Relaxed structures: P4/nmm ZrSiSe(001) on I4/mmm Ba2HfS4(001)

2 cells of ZrSiSe(001) on 1 of Ba2HfS4(001), with [1-10] along [010]; the film is strained by −3.6% and −3.6% in the plane and +5.1% along its normal. The learned potential PET-MAD placed the film on the substrate, for up to three pairs of terminations. DFT then relaxed up to 6 Å on each side of the interface, with the rest of the substrate held and the rest of the film rigid, and the same atoms of each slab alone.

The interface (6 Ba, 3 Hf, 12 S, 8 Se, 8 Si and 8 Zr atoms), relaxed in r2SCAN+rVV10:
45
Lattice="4.9221 0 0 0 4.9221 0 0 0 53.76" pbc="T T F"
S 4.919 4.919 7.287
Ba 2.464 2.459 7.705
S 0.004 2.459 9.846
Hf 0.001 4.92 9.805
S 2.462 4.919 9.846
Ba 2.461 2.461 12.08
S 0 0 12.399
S 2.461 2.461 15.154
Ba 0 0 15.473
S 2.461 0 17.711
S 0 2.461 17.711
Hf 2.461 2.461 17.711
Ba 0 0 19.949
S 2.461 2.461 20.267
S 0 0 23.023
Ba 2.461 2.461 23.341
Hf 0 0 25.606
S 2.462 0.001 25.581
S 0 2.46 25.581
Ba 2.459 2.469 27.803
S 0.003 4.912 28.122
Se 0.01 2.428 30.762
Se 2.471 4.889 30.762
Zr 0.01 4.888 31.948
Zr 2.471 2.428 31.99
Si 1.24 1.196 34.149
Si 3.703 1.195 34.149
Si 1.24 3.659 34.149
Si 3.703 3.659 34.149
Zr 0.01 2.428 36.339
Zr 2.471 4.889 36.339
Se 2.471 2.428 37.469
Se 0.01 4.889 37.469
Se 0.009 2.426 39.822
Se 2.47 4.887 39.822
Zr 2.471 2.425 40.951
Zr 0.01 4.886 40.951
Si 1.24 1.191 43.121
Si 3.697 1.189 43.122
Si 1.236 3.65 43.122
Si 3.701 3.652 43.121
Zr 0.004 2.418 45.281
Zr 2.465 4.879 45.281
Se 2.464 2.418 46.487
Se 0.003 4.879 46.487

The slab of I4/mmm Ba2HfS4(001) alone (6 Ba, 3 Hf and 12 S atoms), relaxed in r2SCAN+rVV10:
21
Lattice="4.9221 0 0 0 4.9221 0 0 0 34.56" pbc="T T F"
S 4.919 4.919 6.855
Ba 2.464 2.459 7.274
S 0.004 2.459 9.414
Hf 0.001 4.92 9.374
S 2.462 4.919 9.414
Ba 2.461 2.461 11.648
S 0 0 11.967
S 2.461 2.461 14.723
Ba 0 0 15.041
S 2.461 0 17.279
S 0 2.461 17.279
Hf 2.461 2.461 17.279
Ba 0 0 19.517
S 2.461 2.461 19.836
S 0 0 22.591
Ba 2.461 2.461 22.91
S 0 2.46 25.154
Hf 0 4.921 25.188
S 2.461 4.921 25.154
Ba 2.459 2.458 27.319
S 0.002 0 27.714

The strained slab of P4/nmm ZrSiSe(001) alone (8 Se, 8 Si and 8 Zr atoms), relaxed in r2SCAN+rVV10:
24
Lattice="4.9221 0 0 0 4.9221 0 0 0 28.8" pbc="T T F"
Se 0.013 2.422 6.512
Se 2.474 4.883 6.512
Zr 2.474 2.422 7.72
Zr 0.013 4.883 7.72
Si 1.243 1.192 9.904
Si 3.704 1.192 9.904
Si 1.243 3.652 9.904
Si 3.704 3.653 9.904
Zr 0.012 2.422 12.095
Zr 2.474 4.883 12.095
Se 2.473 2.423 13.224
Se 0.012 4.884 13.224
Se 0.011 2.421 15.577
Se 2.472 4.882 15.577
Zr 2.473 2.42 16.707
Zr 0.012 4.881 16.707
Si 1.242 1.186 18.876
Si 3.699 1.184 18.877
Si 1.238 3.645 18.877
Si 3.703 3.647 18.876
Zr 0.006 2.412 21.036
Zr 2.467 4.873 21.036
Se 2.466 2.413 22.243
Se 0.005 4.874 22.243
